Relaxed structures: Al0.6875Ga0.3125P0.625Sb0.375/AlAs on GaAs(001)

Each layer is strained to the substrate's lattice, and an alloy is one quasirandom cell.

A superlattice of the two layers (Al42As24Ga6P13Sb11), relaxed in r2SCAN:
96
Lattice="7.9917 0 0 0 7.9917 0 0 0 34.3159" pbc="T T T"
Al 4.136 0.006 0.625
Al 4.138 3.994 0.627
Al 7.827 0.043 0.671
Al 7.829 3.958 0.674
Sb 2.007 0.046 2.103
P 5.961 0.036 2.122
Sb 2.01 3.956 2.108
P 5.962 3.964 2.124
Al 5.98 5.998 3.389
Ga 5.904 1.998 3.543
Al 1.988 6 3.653
Al 2.178 1.998 3.784
P 4.089 2.002 5.115
Sb 7.972 1.994 5.144
Sb 4.06 5.989 5.141
Sb 7.913 5.996 5.156
Ga 4.039 0.144 6.587
Al 4.028 3.836 6.608
Ga 7.98 0.006 6.765
Ga 7.974 3.988 6.758
P 2.063 0.044 7.983
P 5.953 0.041 7.993
P 2.052 3.945 7.986
P 5.953 3.95 7.992
Al 2.167 5.992 9.24
Ga 5.874 5.993 9.207
Al 5.98 1.996 9.331
Al 2.012 1.994 9.376
P 4.032 1.996 10.666
P 7.949 1.995 10.652
P 4.047 5.992 10.674
Sb 7.976 5.996 10.706
Al 4.118 0.008 11.976
Al 4.119 3.985 11.976
Al 7.835 0.184 12.144
Al 7.835 3.811 12.14
Sb 2.036 0.067 13.533
P 5.92 0.06 13.514
Sb 2.036 3.929 13.532
P 5.922 3.934 13.513
Al 5.97 5.993 14.745
Ga 5.847 1.998 14.957
Al 1.972 5.993 15.05
Al 2.205 1.998 15.243
Sb 7.94 1.998 16.519
Sb 4.066 5.993 16.524
Sb 7.878 5.993 16.53
P 4.097 1.998 16.603
Al 4.039 0.118 18.038
Al 4.039 3.877 18.039
Al 7.946 0.007 18.161
Al 7.946 3.988 18.161
As 2.028 0.022 19.461
As 2.027 3.974 19.461
As 5.957 0.022 19.551
As 5.957 3.975 19.551
Al 1.998 1.998 20.905
Al 2.027 5.994 20.862
Al 5.961 5.994 20.92
Al 5.985 1.998 20.964
As 0.01 1.998 22.327
As 3.977 1.998 22.34
As 0.011 5.994 22.273
As 3.979 5.994 22.331
Al 3.987 -0.001 23.734
Al 0.002 4.009 23.711
Al 3.987 3.998 23.734
Al 0.002 7.98 23.711
As 1.989 4 25.129
As 5.996 4 25.127
As 1.989 7.989 25.129
As 5.996 7.989 25.127
Al 1.993 1.999 26.526
Al 5.993 1.999 26.537
Al 1.993 5.995 26.528
Al 5.992 5.995 26.54
As 0.007 1.999 27.938
As 3.983 1.999 27.942
As 0.006 5.995 27.937
As 3.982 5.995 27.935
Al 0.014 0 29.341
Al 0.014 3.999 29.34
Al 3.974 4.003 29.346
Al 3.974 7.987 29.346
As 5.994 4.006 30.707
As 5.994 7.985 30.708
As 1.989 4.005 30.789
As 1.99 7.986 30.79
Al 5.988 2 32.081
Al 6.009 5.995 32.113
Al 1.993 2 32.194
Al 1.98 5.995 32.225
As 4.046 2 33.534
As 7.929 2.001 33.536
As 4.05 5.995 33.548
As 7.932 5.995 33.614
